Relaxed point defects in LaPd4Sb2 (P42/mnm)

Each is one defect in a periodic cell, named by the atoms that it adds and removes. Nearby atoms may have rearranged, and its site needn't be the most stable one. Unless it was free, the lattice is the bulk crystal's, which may come from another functional.

One Sb vacancy (La8Pd32Sb15), relaxed in r2SCAN:
55
Lattice="-8.0425 -8.0425 0 0 8.0425 8.6495 -16.085 16.085 17.299" pbc="T T T"
La -7.27 -7.27 0
Sb -2.068 -2.068 0
Sb -1.702 1.772 2.123
Pd -7.217 -5.139 2.163
Pd -2.823 -0.729 2.158
La -8.057 -0.014 4.339
Pd -3.211 1.202 4.29
Sb -5.766 2.277 4.332
Pd -1.175 3.258 4.343
Sb -10.347 -2.305 4.382
Pd -10.865 -0.729 6.491
Sb -9.744 1.772 6.527
Pd -7.217 2.903 6.486
La -4.107 3.935 6.649
La -16.077 0.008 8.649
Pd -11.298 1.203 8.649
Sb -13.795 2.29 8.649
Pd -9.164 3.308 8.649
Pd -6.697 4.644 8.649
Sb -10.289 5.796 8.649
Pd -4.714 6.747 8.649
Pd -15.323 2.831 10.812
La -12.061 4.024 10.838
Pd -8.815 5.208 10.845
Sb -6.3 6.282 10.795
Pd -10.877 7.27 10.845
Pd -5.211 8.804 10.812
Sb -9.803 9.785 10.795
Pd -14.883 4.831 12.94
Pd -12.827 6.868 12.992
Pd -11.254 9.245 13.009
Pd -9.217 11.3 12.956
Pd -18.919 7.27 15.103
Pd -13.254 8.804 15.137
Pd -15.323 10.874 15.137
La -12.061 12.067 15.11
Pd -8.815 13.251 15.103
Sb -14.343 6.282 15.154
Sb -17.845 9.785 15.154
Pd -19.483 9.388 17.299
Pd -17.38 11.371 17.299
Pd -14.882 12.829 17.299
Pd -12.777 14.964 17.299
La -20.192 11.978 19.3
Sb -14.313 14.383 19.422
Pd -16.814 13.262 19.457
Pd -13.182 16.91 19.462
Sb -18.39 13.78 21.567
Pd -20.87 14.91 21.606
La -16.099 16.071 21.61
Sb -13.808 18.362 21.617
Pd -22.925 12.874 21.658
Sb -22.355 14.383 23.826
Pd -21.224 16.91 23.785
Pd -16.814 21.305 23.79
